Relaxed surfaces of Sn3WO6 (C2/c)

Miller indices refer to the conventional cell with roughly a = 13.2 Å, b = 8.2 Å, c = 14.2 Å, beta = 112.8°. A slab's termination, or an adsorbate's site, needn't be the most stable one. Unless it was free, the lattice is the bulk crystal's, which may come from another functional.

A (001) slab (24 O, 12 Sn and 4 W atoms), relaxed in r2SCAN+rVV10:
40
Lattice="7.5089 0 0 -3.2043 6.7908 0 0 0 26.768" pbc="T T F"
O 2.707 1.625 7.386
Sn 6.766 1.051 8.624
O 4.798 0.308 8.718
Sn -1.986 4.798 8.725
Sn 1.734 4.964 8.825
W 3.233 1.477 9
O 4.586 2.82 9.23
O 3.732 5.737 9.424
O -0.821 6.677 9.662
O 1.966 2.592 9.825
O 6.641 1.665 10.611
O -1.456 4.332 10.74
O 1.441 5.116 10.985
O 4.026 1.291 11.303
W 5.28 2.672 11.376
Sn 3.411 5.875 11.743
Sn -0.346 6.126 11.685
Sn 1.712 3.018 11.848
O 3.684 3.8 11.759
O 5.87 2.656 13.039
O 2.015 5.099 13.729
Sn 4.117 1.494 14.92
O 3.983 3.611 15.009
Sn -1.533 4.249 15.025
Sn 0.297 0.959 15.083
W 2.282 4.572 15.392
O 1.567 2.849 15.465
O 6.13 2.143 15.783
O 3.453 5.98 16.028
O 0.79 5.374 16.157
O 3.624 1.542 16.943
O 0.998 0.764 17.106
O -1.794 4.481 17.344
O 2.712 4.008 17.538
W 2.074 2.211 17.768
Sn 5.868 2.344 17.943
Sn 4.101 5.699 18.043
O 0.349 3.128 18.05
Sn 0.182 5.224 18.144
O 2.433 1.799 19.382

A (110) slab (48 O, 24 Sn and 8 W atoms), relaxed in r2SCAN+rVV10 with the first 28 atoms held:
80
Lattice="7.5089 0 0 -3.2722 13.0206 0 0 0 28.2609" pbc="T T F"
O 2.431 0.132 11.772
O 0.307 4.825 11.8
Sn 0.548 7.058 12.03
W 4.374 6.704 12.205
O -1.691 10.467 12.181
Sn 2.262 3.827 12.31
Sn 6.169 3.864 12.805
O 2.861 5.797 12.764
O 0.696 11.323 12.872
O 4.064 8.24 12.994
O 5.508 5.814 13.458
O 3.637 10.942 13.669
Sn 3.472 0.199 13.779
Sn 7.224 0.129 14.015
Sn -1.887 10.09 14.246
Sn 1.865 10.021 14.481
O -1.572 12.298 14.592
O -0.171 4.406 14.803
O 1.272 1.979 15.267
O 1.369 11.917 15.389
O 2.476 4.422 15.497
Sn -0.832 6.355 15.456
Sn 3.075 6.392 15.951
W 0.963 3.516 16.056
O 3.756 12.773 16.08
Sn 4.789 3.161 16.231
O 5.03 5.394 16.461
O 2.906 10.087 16.489
Sn 3.973 1.583 7.665
O 2.952 5.806 8.228
Sn 3.692 12.225 8.349
O 1.025 0.551 8.411
O 4.542 3.446 8.537
O 5.669 0.818 8.594
O 5.633 5.919 8.856
Sn 2.391 7.716 8.901
Sn -1.179 7.854 9.343
W 4.152 4.971 9.361
O 3.215 1.284 9.588
Sn 0.517 4.506 9.571
O 0.713 6.784 9.827
O -1.21 11.549 9.828
W 1.541 0.665 10.196
O 2.489 4.347 10.286
O 1.417 11.925 10.419
O 3.645 7.003 10.455
O 4.04 12.614 10.562
Sn 5.295 0.899 10.661
O 0.434 9.372 10.738
O 0.765 2.155 10.752
O 4.839 4.774 11.148
W -0.029 11.037 11.116
O -1.448 7.301 11.341
Sn 3.878 10.538 11.419
Sn -1.814 12.702 16.842
O -0.724 2.918 16.92
O 0.497 5.446 17.113
W 2.094 12.203 17.145
O 4.903 0.848 17.523
O 4.572 8.064 17.509
Sn 0.042 9.321 17.6
O -1.975 10.626 17.699
O 1.692 3.216 17.806
O 0.648 11.315 17.842
O 2.848 5.873 17.975
W 3.796 9.555 18.065
O 4.624 3.435 18.434
O 3.275 11.691 18.433
Sn 4.82 5.713 18.69
O 2.121 8.935 18.673
Sn 6.516 2.366 18.918
W 1.185 5.248 18.9
Sn 2.945 2.503 19.36
O -0.296 4.301 19.404
O 0.794 6.773 19.724
O -0.332 9.402 19.667
O 4.312 9.668 19.85
Sn -1.627 11.015 19.912
O 2.385 4.413 20.033
Sn 1.363 8.637 20.596
